Relaxed structures: amorphous B54Si31Na15 oxide

A learned potential made each cell by melting and quenching, and DFT then relaxed it at 0 K.

A cell of the glass, with its volume free (B22Na6O60Si12), relaxed in r2SCAN+rVV10:
100
Lattice="10.7252 0 0 0 10.7252 0 0 0 10.7252" pbc="T T T"
O 2.398 0.578 0.56
B 6.046 6.774 0.609
O 6.576 8.042 0.721
O 1.148 9.296 0.724
O 1.613 4.295 0.807
Si 5.714 9.412 0.902
Si 3.319 1.799 1.183
B 1.816 10.292 1.306
O 4.996 6.376 1.36
Na 0.81 6.431 1.546
Na 8.1 4.5 1.601
O 6.611 10.583 1.606
Na 9.015 10.67 1.643
O 4.729 1.25 1.662
O 4.363 9.086 1.766
B 5.965 0.965 2.187
B 2.268 4.057 2.174
O 3.512 4.785 2.236
O 9.323 6.293 2.211
O 2.495 2.616 2.306
B 4.573 5.57 2.39
B 9.052 7.523 2.399
O 8.869 8.737 2.596
O 1.919 10.424 2.701
O 8.783 2.25 2.817
O 10.704 0.951 3.016
O 1.349 4.643 3.131
B 4.139 9.093 3.115
O 6.497 1.705 3.15
B 10.027 2.099 3.342
B 1.186 0.505 3.519
O 5.348 5.639 3.527
B 7.595 2.463 3.669
O 7.244 3.895 3.682
O 3.286 8.209 3.679
O 4.856 10.005 3.857
B 0.415 4.282 4.006
O 10.599 3.035 4.156
O 1.105 7.205 4.421
Si 5.992 4.543 4.511
O 1.551 0.752 4.808
B 10.702 6.581 4.842
O 4.829 3.449 4.89
O 10.56 5.218 4.858
Si 2.545 7.673 5
B 5.601 9.76 4.974
O 7.941 2.104 5.088
O 9.641 7.317 5.267
O 6.426 10.722 5.405
O 3.366 6.393 5.538
O 5.51 8.543 5.589
Na 8.734 4.228 5.793
B 4.695 2.553 5.899
O 6.638 5.164 5.862
Si 7.022 1.292 6.125
O 3.502 1.941 6.138
Si 2.01 1.356 6.217
O 2.281 8.708 6.228
O 8.832 9.245 6.34
B 9.531 8.073 6.386
O 5.779 2.18 6.688
B 6.023 8.214 6.825
O 1.051 2.499 6.9
O 2.203 4.514 6.876
Si 3.356 5.648 6.96
B 6.083 5.558 7.153
O 5.938 6.983 7.305
O 1.922 0.219 7.364
O 7.903 0.766 7.405
O 4.746 4.933 7.352
B 1.636 3.533 7.602
O 10.074 7.597 7.556
Si 8.03 9.887 7.617
O 6.582 9.179 7.652
Si 2.385 9.416 7.696
O 2.827 6.759 8.036
O 7.002 5.123 8.249
O 3.934 9.476 8.192
O 1.631 3.508 8.981
O 1.454 9.112 8.985
O 8.85 9.458 8.954
Si 9.47 7.932 9.051
B 7.301 5.96 9.294
O 8.306 6.86 9.298
B 4.591 9.064 9.316
Na 0.711 0.745 9.438
Na 5.701 3.616 9.497
Si 3.239 6.762 9.607
O 4.534 7.736 9.72
O 3.551 5.203 9.918
O 5.241 9.931 10.145
O 10.546 7.82 10.209
Si 2.539 3.981 10.264
B 1.147 8.414 10.263
O 9.553 1.335 10.519
B 8.605 2.162 10.525
O 6.581 5.807 10.487
O 2.077 7.315 10.544
O 3.576 2.758 10.594
O 7.662 2.999 10.59

A cell of the glass, with its volume free (B22Na6O60Si12), relaxed in r2SCAN+rVV10:
100
Lattice="10.9799 0 0 0 10.9799 0 0 0 10.9799" pbc="T T T"
O 2.572 2.459 0.003
O 5.379 9.861 0.022
O 4.985 3.583 0.141
O 1.059 0.623 0.15
O 4.747 1.042 0.546
O 0.653 5.042 0.677
O 2.52 8.237 0.678
Si 3.998 2.445 0.764
B 4.633 10.706 0.801
O 8.828 8.525 0.888
B 7.552 8.158 1.067
O 10.642 9.898 1.321
B 1.249 4.616 1.828
B 9.749 9.008 1.814
O 3.831 10.237 1.798
O 4.676 7.759 1.92
O 2.602 4.741 2.013
Si 3.319 8.7 2.019
O 3.869 2.776 2.344
O 7.022 7.947 2.306
B 3.429 3.967 2.825
O 0.466 4.058 2.804
B 5.738 7.841 2.787
O 9.783 8.566 3.083
O 2.496 8.583 3.364
O 8.106 0.42 3.812
O 10.529 0.694 3.863
B 0.923 3.751 4.078
O 3.751 4.423 4.053
O 5.505 7.888 4.112
O 2.149 0.024 4.349
O 1.408 2.535 4.384
B 6.925 0.493 4.483
B 9.305 0.439 4.61
Si 0.906 0.985 4.672
O 6.17 1.626 4.658
Si 9.437 8.605 4.664
Si 2.451 9.437 4.802
Na 9.493 5.423 4.866
O 7.917 8.067 4.937
O 0.838 4.794 4.981
O 6.363 10.29 5
Si 6.433 8.693 5.195
O 9.482 10.067 5.337
B 3.831 4.002 5.365
O 10.34 7.44 5.373
O 1.184 8.893 5.621
O 3.775 9.382 5.637
O 9.138 1.471 5.67
B 6.113 2.47 5.821
O 7.037 3.609 5.782
B 1.751 5.388 5.848
O 4.671 3.122 5.934
Na 4.471 0.46 5.95
O 2.923 4.696 6.207
B 0.547 7.757 6.176
O 0.636 0.921 6.296
O 1.534 6.617 6.344
O 6.008 8.273 6.706
O 8.395 5.225 6.826
Si 10.202 1.495 6.858
B 7.696 4.021 6.858
O 6.288 1.643 7.008
Na 3.696 7.647 6.991
O 10.493 3.038 7.343
B 6.445 7.195 7.473
Na 9.047 9.357 7.525
O 0.031 8.08 7.552
O 7.826 7.29 7.844
O 5.663 6.199 7.867
Na 4.354 4.264 7.985
B 8.278 5.992 7.987
O 7.676 3.353 8.085
O 9.67 0.656 8.151
B 6.733 2.042 8.27
Si 10.832 3.352 8.893
O 0.663 4.748 8.997
Si 0.64 8.315 8.998
O 2.297 8.374 9.004
O 7.518 1.139 9.091
O 5.634 2.584 9.093
O 8.398 5.422 9.199
B 8.816 0.817 9.25
O 0.843 2.199 9.417
B 8.248 3.981 9.426
O 0.036 9.651 9.641
O 9.471 3.337 9.752
O 0.275 7.105 10.04
Na 6.248 5.942 10.111
O 2.655 6.041 10.15
O 4.631 7.781 10.056
B 5.991 3.253 10.22
Si 1.042 5.696 10.238
Si 3.033 7.625 10.251
O 7.208 3.821 10.418
O 9.338 0.435 10.477
B 1.493 1.753 10.524
B 5.559 8.556 10.714
O 6.775 7.961 10.917
Si 10.725 10.66 10.875

A cell of the glass, with its volume free (B22Na6O60Si12), relaxed in r2SCAN+rVV10:
100
Lattice="10.8381 0 0 0 10.8381 0 0 0 10.8381" pbc="T T T"
Si 1.587 2.908 0.025
B 6.008 9.127 0.063
O 0.426 4.026 0.197
O 2.951 0.029 0.334
O 7.288 8.553 0.42
O 7.006 1.866 0.607
Si 2.265 7.494 0.562
B 6.898 0.521 0.755
O 10.148 6.322 0.764
Na 8.967 2.99 1.068
O 5.005 8.787 1.062
O 7.341 5.779 1.342
O 2.146 2.308 1.422
O 3.505 7 1.481
O 1.139 7.973 1.612
Si 2.545 0.748 1.709
O 9.528 8.76 1.682
Si 7.973 9.151 1.744
O 7.73 10.764 1.716
B 4.653 7.708 1.754
Si 10.462 7.473 1.883
O 1.255 0.006 2.346
B 7.235 5.228 2.584
O 3.769 0.672 2.732
O 7.108 3.884 2.79
O 5.318 7.201 2.871
O 10.371 1.815 3.092
O 5.393 2.317 3.115
O 7.339 8.491 3.115
B 6.645 7.33 3.215
O 10.267 6.779 3.31
O 10.444 4.135 3.394
B 4.79 1.136 3.488
Si 0.3 0.462 3.565
B 6.451 3.002 3.647
O 7.236 6.128 3.632
B 9.998 2.919 3.879
Na 3.801 5.645 3.996
O 10.199 10.057 4.023
Si 0.078 5.521 4.152
O 1.617 5.709 4.404
O 5.155 0.356 4.54
O 8.353 0.462 4.742
O 1.226 0.792 4.871
O 6.81 2.847 4.945
O 9.204 2.807 4.938
B 9.165 10.225 4.936
O 9.983 5.516 5.532
Si 7.955 1.801 5.622
Na 1.869 7.506 5.692
B 5.668 0.17 5.787
Na 7.445 5.029 5.779
O 5.309 5.941 5.756
O 2.835 9.726 5.813
O 9.025 9.385 5.999
Si 1.626 10.774 6.188
B 4.002 9.16 6.266
O 6.612 0.865 6.417
B 9.874 6.502 6.446
O 10.631 7.623 6.412
O 3.993 7.813 6.437
O 5.151 9.898 6.512
B 5.028 6.83 6.66
B 10.176 8.945 6.837
O 0.417 9.921 6.772
O 8.596 2.099 7.12
O 2.229 1.052 7.221
O 8.855 6.325 7.399
Na 7.387 8.686 7.501
O 5.698 6.954 7.887
O 9.657 8.843 8.228
B 2.971 0.829 8.335
Si 8.221 1.545 8.578
O 8.275 10.723 8.622
Na 5.611 0.083 8.655
B 9.134 6.083 8.727
O 3.895 1.725 8.792
B 9.471 10.04 8.822
O 2.981 10.385 8.858
O 6.789 2.033 9.065
O 10.389 5.633 9.071
B 5.635 7.308 9.214
O 5.662 8.635 9.531
O 10.488 10.635 9.533
O 9.457 1.969 9.601
O 8.155 6.264 9.637
B 10.553 1.146 9.746
B 3.979 2.735 9.742
O 2.814 3.452 9.991
O 0.919 1.643 10.095
O 5.681 6.305 10.179
B 2.849 9.965 10.165
B 6.483 2.701 10.335
O 2.627 8.643 10.338
O 5.076 3.004 10.44
O 7.246 3.96 10.375
Si 0.25 5.569 10.536
O 1.709 6.254 10.515
Si 7.059 5.532 10.584
O 6.07 10.598 10.818
